Relaxed structures: Fm-3m BaSe(100) on Fm-3m BaS(100)

1 cell of BaSe(100) on 1 of BaS(100), with [01-1] along [011]; the film is strained by −3.4% and −3.4% in the plane and +1.2% along its normal. The learned potential PET-MAD placed the film on the substrate, for up to three pairs of terminations. DFT then relaxed up to 6 Å on each side of the interface, with the rest of the substrate held and the rest of the film rigid, and the same atoms of each slab alone.

The interface (12 Ba, 6 S and 6 Se atoms), relaxed in r2SCAN+rVV10:
24
Lattice="4.517 0 0 0 4.517 0 0 0 50.4" pbc="T T F"
S 0.002 0.002 7.278
Ba 2.262 2.259 7.272
Ba 0.004 0.004 10.412
S 2.26 2.264 10.403
S 0 0 13.62
Ba 2.259 2.259 13.62
Ba 0 0 16.814
S 2.259 2.259 16.814
Ba 2.264 2.253 20.01
S 0.001 4.512 20.013
S 2.256 2.25 23.216
Ba 4.515 4.505 23.188
Ba 2.258 2.24 26.448
Se 0 4.502 26.489
Se 2.264 2.234 29.802
Ba 0.003 4.49 29.804
Ba 2.259 2.226 33.139
Se 0 4.485 33.139
Se 2.259 2.226 36.484
Ba 0 4.485 36.484
Ba 2.261 2.232 39.833
Se 0.005 4.492 39.832
Se 2.263 2.232 43.128
Ba 0.004 4.49 43.113

The strained slab of Fm-3m BaSe(100) alone (6 Ba and 6 Se atoms), relaxed in r2SCAN+rVV10:
12
Lattice="4.517 0 0 0 4.517 0 0 0 30.24" pbc="T T F"
Ba 2.262 2.232 6.82
Se 0.005 4.491 6.804
Se 2.261 2.233 10.099
Ba 0.001 4.49 10.097
Ba 2.259 2.226 13.446
Se 0 4.485 13.446
Se 2.259 2.226 16.791
Ba 0 4.485 16.791
Ba 2.261 2.232 20.141
Se 0.005 4.492 20.14
Se 2.263 2.232 23.436
Ba 0.004 4.49 23.421
